Relaxed point defects in Hf2CoGa8 (P4/mmm)

Each is one defect in a periodic cell, named by the atoms that it adds and removes. Nearby atoms may have rearranged, and its site needn't be the most stable one. Unless it was free, the lattice is the bulk crystal's, which may come from another functional.

One interstitial H atom (Co2Ga16HHf4), relaxed in r2SCAN with the lattice free:
23
Lattice="-4.0864 -4.0864 0 -8.1729 0 0 20.4322 0 -10.6634" pbc="T T T"
H 10.243 -2.017 -9.575
Ga 10.243 -3.975 -9.377
Ga 8.285 -2.017 -9.377
Ga 12.202 -2.017 -9.377
Ga 10.243 -0.058 -9.377
Ga 6.157 -2.017 -7.364
Hf 4.113 -4.06 -7.342
Hf 8.2 -4.06 -7.342
Ga 10.243 -2.017 -7.271
Ga -2.016 -4.032 -5.295
Ga -0.001 -2.017 -5.295
Ga 4.142 -2.017 -5.295
Ga 6.157 -0.001 -5.295
Hf -4.06 -4.06 -3.276
Hf 0.027 -4.06 -3.276
Ga 2.07 -2.017 -3.288
Ga -2.016 -2.017 -3.247
Ga -2.016 -4.07 -1.276
Ga -6.103 -4.049 -1.276
Ga -4.07 -2.017 -1.276
Ga 0.037 -2.017 -1.276
Co -8.146 -4.06 -0.005
Co -4.06 -4.06 -0.005
